Relaxed structures: In2TiCl6

In In2TiCl6, every Ti atom was replaced by Ge, Zr or Hf. Each began in the structure of In2TiCl6, and the atoms and the lattice relaxed within its symmetry.

In2TiCl6 (P-3m1), unstable to distortion according to a learned potential, relaxed in r2SCAN+rVV10 (VASP):
{"group": "P-3m1", "cell": {"a": 6.816, "c": 5.643}, "sites": [["Cl", "6i", 0.1636, 0.3272, 0.7647], ["In", "2d", "1/3", "2/3", 0.2071], ["Ti", "1a", 0, 0, 0]]}

In2TiCl6 (P-3m1), unstable to distortion according to a learned potential, relaxed in rev-vdW-DF2 (Quantum ESPRESSO):
{"group": "P-3m1", "cell": {"a": 6.852, "c": 5.687}, "sites": [["Cl", "6i", 0.163, 0.3261, 0.7651], ["In", "2d", "1/3", "2/3", 0.2112], ["Ti", "1a", 0, 0, 0]]}

In2TiCl6 (P-3m1), unstable to distortion according to a learned potential, relaxed in SCAN+rVV10 (VASP):
{"group": "P-3m1", "cell": {"a": 6.848, "c": 5.647}, "sites": [["Cl", "6i", 0.1628, 0.3256, 0.7651], ["In", "2d", "1/3", "2/3", 0.1927], ["Ti", "1a", 0, 0, 0]]}

In2GeCl6 (P-3m1), relaxed in rev-vdW-DF2 (Quantum ESPRESSO):
{"group": "P-3m1", "cell": {"a": 6.814, "c": 5.78}, "sites": [["Cl", "6i", 0.1626, 0.3251, 0.771], ["Ge", "1a", 0, 0, 0], ["In", "2d", "1/3", "2/3", 0.2138]]}

In2GeCl6 (P-3m1), relaxed in SCAN+rVV10 (VASP):
{"group": "P-3m1", "cell": {"a": 6.773, "c": 5.716}, "sites": [["Cl", "6i", 0.162, 0.3239, 0.7707], ["Ge", "1a", 0, 0, 0], ["In", "2d", "1/3", "2/3", 0.2093]]}

In2ZrCl6 (P-3m1), relaxed in rev-vdW-DF2 (Quantum ESPRESSO):
{"group": "P-3m1", "cell": {"a": 7.044, "c": 5.748}, "sites": [["Cl", "6i", 0.1677, 0.3354, 0.7584], ["In", "2d", "1/3", "2/3", 0.2136], ["Zr", "1a", 0, 0, 0]]}

In2ZrCl6 (P-3m1), relaxed in SCAN+rVV10 (VASP):
{"group": "P-3m1", "cell": {"a": 7.027, "c": 5.717}, "sites": [["Cl", "6i", 0.1679, 0.3358, 0.7585], ["In", "2d", "1/3", "2/3", 0.1941], ["Zr", "1a", 0, 0, 0]]}

In2HfCl6 (P-3m1), relaxed in rev-vdW-DF2 (Quantum ESPRESSO):
{"group": "P-3m1", "cell": {"a": 7.021, "c": 5.759}, "sites": [["Cl", "6i", 0.1669, 0.3337, 0.7601], ["Hf", "1a", 0, 0, 0], ["In", "2d", "1/3", "2/3", 0.2137]]}

In2HfCl6 (P-3m1), relaxed in SCAN+rVV10 (VASP):
{"group": "P-3m1", "cell": {"a": 6.981, "c": 5.72}, "sites": [["Cl", "6i", 0.1664, 0.3328, 0.7608], ["Hf", "1a", 0, 0, 0], ["In", "2d", "1/3", "2/3", 0.2009]]}

In2ZrCl6 (P-3m1), held on the lattice of In2TiCl6, relaxed in r2SCAN+rVV10 (VASP):
{"group": "P-3m1", "cell": {"a": 6.816, "c": 5.643}, "sites": [["Cl", "6i", 0.1709, 0.3418, 0.7532], ["In", "2d", "1/3", "2/3", 0.2348], ["Zr", "1a", 0, 0, 0]]}

In2ZrCl6 (P-3m1), held on the lattice of In2TiCl6, relaxed in rev-vdW-DF2 (Quantum ESPRESSO):
{"group": "P-3m1", "cell": {"a": 6.852, "c": 5.687}, "sites": [["Cl", "6i", 0.1704, 0.3407, 0.7539], ["In", "2d", "1/3", "2/3", 0.2345], ["Zr", "1a", 0, 0, 0]]}
